Computed properties of Rb4CaCd3Cl12 (Im-3m)

This crystal was modelled from CsCaCl3 (Pm-3m; itself a randomly generated crystal) by replacing Cs by Rb, then replacing 75% of the Ca by Cd in an ordered pattern.

How was it computed?
VASP relaxed the cell in LDA, with PBE PAW potentials (Cl, Ca_sv, Rb_sv, Cd), a 450 eV cutoff, Gaussian smearing of 0.02 eV. That geometry also served for the hybrid HSE06@PBE (GPAW). A copy was also relaxed with the machine-learned potential SevenNet-l3i5+D3(BJ).

Computing times, on virtual CPUs of a shared server
Method | k-points | One run
LDA (VASP) | 3×3×3 | not given
HSE06@PBE (GPAW) | 2×2×2 | 2.9 min on 6 CPUs
SevenNet-l3i5+D3(BJ) | n/a | under 1 s on 1 CPU
One run is the wall time to compute the 20-atom cell from scratch, at fixed geometry with those k-points, plus any analysis of its bands, orbitals and charges, which differs between methods.

A machine-learned potential finds that this structure, once disturbed, distorts and gains at least 9 meV per atom.

Where are the atoms?
The crystal is cubic (Im-3m). Its primitive cell in POSCAR format:
Rb4CaCd3Cl12
1.0
5.1215 5.1215 -5.1215
5.1215 -5.1215 5.1215
5.1215 -5.1215 -5.1215
Cl Cd Ca Rb
12 3 1 4
Direct
0.2536 0.2536 0.5
0.25 0.75 0
0.75 0.25 0
0.7464 0.7464 0.5
0.25 0.5 0.75
0.2536 0 0.2464
0.75 0.5 0.25
0.7464 0 0.7536
0.5 0.25 0.75
0.5 0.75 0.25
0 0.2536 0.2464
0 0.7464 0.7536
0.5 0.5 0.5
0.5 0 0
0 0.5 0
0 0 0.5
0 0 0
0 0.5 0.5
0.5 0 0.5
0.5 0.5 0

What does the calculation predict?
Property | LDA | HSE06@PBE | SevenNet-l3i5+D3(BJ)
Band gap (eV) | 2.65 | 4.19 | n/a
Formation energy (eV/atom) | −1.816 | n/a | −1.792
Volume per atom (Å³) | 26.87 | n/a | 29.01
Bulk modulus (GPa) | n/a | n/a | 30

In LDA the gap is direct in this ordered cell; the valence edge is mainly Cl p; the conduction edge is mainly Cd s.

What is known of its stability?
At 0 K, SevenNet-l3i5+D3(BJ) finds it unstable, with imaginary vibration at the zone centre (down to 53i cm⁻¹).